Relaxed structures from a DFT study of one Nb atom on free-standing monolayer 1H-WS2 with a vacancy of one W and three of its S neighbours (cut from the upper face)

They can include metastable forms and reference structures, such as a clean host or a free molecule. Learned potentials proposed many of the starting structures, and made any amorphous part.

A slab (NbS51W26, net moment 5 μB), relaxed in r2SCAN+rVV10:
78
Lattice="14.2655 8.2362 0 -14.2655 8.2362 0 0 0 17" pbc="T T F"
S 0.067 1.802 6.817
S -1.522 15.522 6.818
S -3.156 1.827 6.901
S -1.587 4.576 6.914
S 1.626 4.557 6.938
S 9.514 7.331 6.916
S -3.128 12.796 6.941
S -4.765 4.562 7.017
S 4.765 4.564 6.995
S -6.357 7.31 7.035
S -3.172 7.315 6.999
S 0.017 7.332 6.978
S 3.19 7.33 7.004
S 6.351 7.336 7
S -11.112 10.007 6.996
S -7.928 10.052 7.014
S -4.747 10.055 7.004
S -1.565 10.074 6.995
S 1.602 10.087 7.015
S 4.762 10.096 7.036
S 7.937 10.091 7.018
S -6.336 12.802 6.98
S 0.048 12.866 6.999
S -7.952 4.597 7.063
S -9.588 7.323 7.061
S 3.134 12.887 7.062
Nb -0.054 0.037 8.415
W -1.494 2.698 8.393
W 11.187 8.19 8.395
W 1.537 2.723 8.469
W -3.147 5.463 8.544
W 0.014 5.455 8.496
W 3.176 5.477 8.548
W 6.356 5.493 8.55
W -1.574 8.23 8.549
W 7.967 8.24 8.546
W -3.15 10.992 8.549
W -4.712 13.742 8.499
W -1.584 13.789 8.471
W -4.696 2.717 8.553
W 4.745 2.739 8.562
W -9.551 5.52 8.632
W -6.332 5.485 8.602
W -11.167 8.236 8.627
W -7.946 8.238 8.594
W -4.748 8.229 8.576
W 1.595 8.237 8.56
W 4.77 8.243 8.576
W -6.33 10.982 8.561
W 0.006 11.003 8.564
W 3.163 11.007 8.595
W 6.354 10.987 8.603
W 1.554 13.799 8.628
S -2.923 1.694 10.019
S -1.522 4.461 10.039
S 9.647 7.333 10.041
S 3.081 1.853 10.108
S -4.702 4.538 10.13
S 1.546 4.51 10.068
S 4.764 4.575 10.116
S -3.143 7.293 10.117
S 0.007 7.277 10.091
S 3.173 7.306 10.123
S 6.383 7.321 10.118
S -12.843 7.422 10.12
S 7.99 10.049 10.131
S -7.929 10.084 10.133
S -4.735 10.08 10.123
S -1.575 10.067 10.116
S 1.573 10.07 10.134
S -6.294 12.836 10.093
S -3.128 12.887 10.07
S -0.058 12.886 10.11
S -7.924 4.582 10.17
S -6.335 7.327 10.151
S -9.56 7.372 10.182
S 4.758 10.068 10.152
S 3.107 12.839 10.183

A slab (NbS51W26, net moment 3 μB), relaxed in r2SCAN+rVV10:
78
Lattice="14.2655 8.2362 0 -14.2655 8.2362 0 0 0 17" pbc="T T F"
Nb 12.852 9.05 6.381
S -3.308 1.909 7.234
S -1.595 4.665 7.302
S 9.43 7.284 7.302
S 1.666 4.626 7.377
S 0.019 7.362 7.431
S -11.032 10.029 7.41
S -3.172 12.717 7.379
S -6.366 12.775 7.432
S 0.063 12.775 7.413
S 0.187 1.845 7.474
S -7.96 4.595 7.512
S -4.796 4.609 7.452
S 4.772 4.574 7.461
S -9.558 7.32 7.488
S -6.36 7.314 7.49
S -3.185 7.331 7.458
S 3.195 7.343 7.468
S 6.324 7.328 7.458
S -7.914 10.048 7.474
S -4.762 10.033 7.468
S -1.575 10.053 7.462
S 1.606 10.066 7.475
S 4.751 10.086 7.49
S 7.875 10.084 7.452
S 3.146 12.853 7.489
S -1.497 15.389 7.484
W -1.546 2.811 8.741
W 11.059 8.17 8.742
W 1.664 2.809 8.905
W 0.014 5.485 8.928
W -1.601 13.626 8.908
W -4.744 13.717 8.929
W -4.765 2.75 8.969
W -3.149 5.473 8.982
W 3.185 5.505 9.016
W 6.35 5.491 9.014
W -7.938 8.233 9.046
W -4.761 8.221 9.044
W -1.581 8.227 9.014
W 1.599 8.236 9.027
W 4.765 8.248 9.044
W 7.95 8.226 8.982
W -11.131 8.276 9.035
W -9.5 10.978 9.021
W -6.334 10.969 9.028
W -3.176 10.961 9.017
W 0.008 10.973 9.023
W 3.166 10.993 9.047
W 1.533 13.738 9.037
W -9.558 5.517 9.062
W -6.349 5.493 9.055
W 6.333 10.987 9.055
S -13.184 7.612 9.808
S -2.963 1.711 10.309
S -1.509 4.463 10.465
S 1.543 4.549 10.533
S 0.004 7.276 10.549
S 9.646 7.312 10.466
S -6.3 12.831 10.55
S -3.169 12.86 10.536
S 3.086 1.851 10.565
S -4.713 4.537 10.569
S -7.946 4.587 10.619
S 4.767 4.576 10.585
S -6.349 7.318 10.619
S -3.151 7.278 10.577
S 3.176 7.316 10.599
S 6.387 7.324 10.577
S -9.589 7.378 10.606
S 7.98 10.048 10.569
S -7.926 10.073 10.599
S -4.748 10.063 10.6
S -1.58 10.054 10.585
S 1.579 10.063 10.6
S 4.753 10.075 10.619
S -0.06 12.872 10.567
S 3.082 12.85 10.607

A slab (NbS51W26, net moment 3 μB), relaxed in r2SCAN+rVV10:
78
Lattice="14.2655 8.2362 0 -14.2655 8.2362 0 0 0 17" pbc="T T F"
S 0.057 1.8 6.819
S -1.531 15.523 6.82
S -3.165 1.827 6.899
S -1.597 4.577 6.912
S 1.614 4.557 6.938
S 9.502 7.331 6.913
S -3.14 12.796 6.938
S -4.776 4.561 7.016
S 4.752 4.564 6.993
S -6.37 7.31 7.033
S -3.184 7.315 6.997
S 0.005 7.333 6.977
S 3.178 7.33 7.002
S 6.338 7.336 6.998
S -11.125 10.006 6.997
S -7.942 10.052 7.012
S -4.759 10.055 7.002
S -1.576 10.075 6.993
S 1.589 10.088 7.012
S 4.75 10.098 7.034
S 7.927 10.091 7.016
S -6.349 12.802 6.977
S 0.037 12.868 6.997
S -7.964 4.598 7.062
S -9.602 7.324 7.061
S 3.121 12.89 7.061
Nb -0.065 0.037 8.421
W -1.505 2.7 8.392
W 11.174 8.189 8.393
W 1.526 2.725 8.47
W -3.158 5.463 8.543
W 0.002 5.456 8.496
W 3.164 5.478 8.547
W 6.344 5.494 8.547
W -1.586 8.231 8.547
W 7.955 8.24 8.543
W -3.162 10.992 8.547
W -4.724 13.742 8.496
W -1.597 13.788 8.47
W -4.706 2.716 8.552
W 4.732 2.739 8.562
W -9.562 5.521 8.631
W -6.344 5.485 8.601
W -11.183 8.235 8.628
W -7.958 8.239 8.592
W -4.761 8.229 8.574
W 1.583 8.238 8.559
W 4.758 8.244 8.574
W -6.343 10.982 8.558
W -0.006 11.004 8.562
W 3.151 11.009 8.593
W 6.343 10.987 8.601
W 1.542 13.804 8.628
S -2.931 1.692 10.017
S -1.534 4.463 10.039
S 9.633 7.333 10.039
S 3.07 1.853 10.108
S -4.714 4.538 10.128
S 1.534 4.512 10.068
S 4.753 4.576 10.114
S 7.959 4.6 10.09
S -6.347 7.327 10.15
S -3.155 7.294 10.115
S -0.005 7.279 10.09
S 3.162 7.307 10.12
S 6.37 7.321 10.115
S -12.856 7.422 10.128
S 7.978 10.049 10.128
S -7.941 10.084 10.131
S -4.748 10.08 10.12
S -1.587 10.068 10.114
S 1.561 10.071 10.132
S 4.746 10.069 10.15
S -3.141 12.887 10.068
S -0.07 12.887 10.108
S -7.936 4.582 10.169
S -9.572 7.372 10.181
S 3.095 12.84 10.181

A slab (NbS51W26, net moment 3 μB), relaxed in r2SCAN+rVV10:
78
Lattice="14.2655 8.2362 0 -14.2655 8.2362 0 0 0 17" pbc="T T F"
S -0.001 1.823 6.812
S -12.688 7.325 6.812
S 12.685 7.325 6.812
S -3.165 1.827 6.96
S 3.163 1.827 6.959
S -1.6 4.581 6.987
S 1.597 4.582 6.987
S -9.5 7.331 6.986
S 9.498 7.331 6.987
S -3.169 12.798 6.987
S -0.001 12.82 6.959
S 3.167 12.798 6.986
S -7.904 4.563 7.057
S -4.748 4.56 7.074
S 4.746 4.561 7.073
S 7.902 4.563 7.057
S -6.335 7.317 7.079
S -3.171 7.329 7.079
S -0.001 7.347 7.057
S 3.168 7.329 7.079
S 6.333 7.317 7.079
S -7.944 10.068 7.073
S -4.763 10.064 7.079
S -1.577 10.081 7.073
S 1.574 10.081 7.073
S 4.761 10.064 7.079
S 7.942 10.068 7.074
Nb -0.001 0 8.38
W -1.497 2.692 8.458
W 1.495 2.692 8.458
W -11.187 8.187 8.457
W 11.185 8.186 8.458
W -1.584 13.831 8.458
W 1.582 13.831 8.457
W -4.7 2.713 8.611
W 4.698 2.714 8.611
W -9.536 5.505 8.561
W -6.333 5.48 8.632
W -3.153 5.471 8.614
W -0.001 5.463 8.561
W 3.151 5.471 8.613
W 6.331 5.48 8.632
W 9.533 5.505 8.561
W -7.953 8.23 8.613
W -4.756 8.237 8.644
W -1.581 8.249 8.632
W 1.578 8.249 8.632
W 4.754 8.237 8.644
W 7.951 8.23 8.614
W -6.355 10.98 8.632
W -3.163 11.008 8.613
W -0.001 11.047 8.611
W 3.161 11.008 8.613
W 6.353 10.98 8.632
S -2.941 1.698 10.066
S 2.94 1.698 10.065
S -1.525 4.461 10.101
S 1.523 4.461 10.101
S -9.642 7.326 10.1
S 9.639 7.326 10.101
S -3.102 12.923 10.101
S 3.1 12.922 10.1
S -0.001 13.077 10.065
S -4.721 4.541 10.178
S 4.718 4.541 10.178
S -7.957 4.594 10.166
S 7.955 4.594 10.166
S -6.365 7.316 10.188
S -3.155 7.304 10.188
S -0.001 7.286 10.166
S 3.153 7.304 10.188
S 6.362 7.316 10.188
S -7.975 10.054 10.178
S -4.749 10.09 10.188
S -1.573 10.115 10.178
S 1.571 10.115 10.178
S 4.747 10.09 10.188
S 7.972 10.054 10.178

A slab (NbS51W26, net moment 3 μB), relaxed in r2SCAN+rVV10:
78
Lattice="14.2655 8.2362 0 -14.2655 8.2362 0 0 0 17" pbc="T T F"
S -1.582 4.675 6.816
S 9.426 7.268 6.817
S -3.168 1.829 6.854
S 1.615 4.56 6.925
S 0.017 7.367 6.944
S -6.372 12.774 6.944
S -3.141 12.793 6.925
S 0.044 1.741 6.952
S -4.772 4.54 6.991
S 4.74 4.549 6.968
S -9.556 7.299 7.038
S -6.353 7.295 7.014
S -3.184 7.343 6.96
S 3.177 7.331 6.974
S 6.315 7.322 6.96
S -11.133 9.976 6.981
S -7.947 10.035 6.994
S -4.761 10.055 6.974
S -1.57 10.093 6.968
S 1.601 10.101 6.994
S 4.771 10.091 7.014
S 7.948 10.098 6.991
S 0.059 12.889 6.981
S 3.166 12.862 7.038
S -1.485 15.564 6.952
S -7.94 4.584 7.055
W -1.52 2.847 8.337
W 11.041 8.128 8.338
W -4.661 2.691 8.517
W 4.726 2.731 8.544
W 1.55 2.75 8.475
W -3.152 5.484 8.493
W 0.002 5.494 8.46
W 3.163 5.484 8.525
W 6.331 5.481 8.515
W -4.754 8.235 8.548
W -1.581 8.249 8.515
W 1.592 8.25 8.534
W 4.756 8.236 8.548
W 7.94 8.224 8.493
W -6.349 10.968 8.534
W -3.168 10.991 8.525
W -0.002 11.014 8.545
W -4.757 13.723 8.46
W -1.606 13.754 8.476
W -9.534 5.504 8.622
W -6.321 5.472 8.589
W -11.081 8.238 8.63
W -7.934 8.22 8.575
W 3.179 10.997 8.575
W 6.366 10.974 8.589
W 1.591 13.713 8.63
Nb -0.627 0.363 8.849
S -12.93 7.465 9.778
S -2.671 1.542 10.007
S -1.541 4.535 10.01
S 9.568 7.302 10.01
S 3.074 1.866 10.112
S -4.674 4.514 10.094
S 1.525 4.545 10.054
S 4.748 4.573 10.092
S 7.938 4.583 10.061
S -6.32 7.317 10.134
S -3.15 7.304 10.08
S 0 7.305 10.061
S 3.162 7.309 10.099
S 6.365 7.312 10.08
S 8.019 10.027 10.094
S -7.939 10.077 10.11
S -4.75 10.079 10.099
S -1.586 10.073 10.092
S 1.568 10.073 10.11
S 4.769 10.05 10.134
S -3.173 12.879 10.054
S -0.079 12.876 10.112
S -7.908 4.565 10.161
S -9.522 7.361 10.184
S 3.13 12.802 10.184
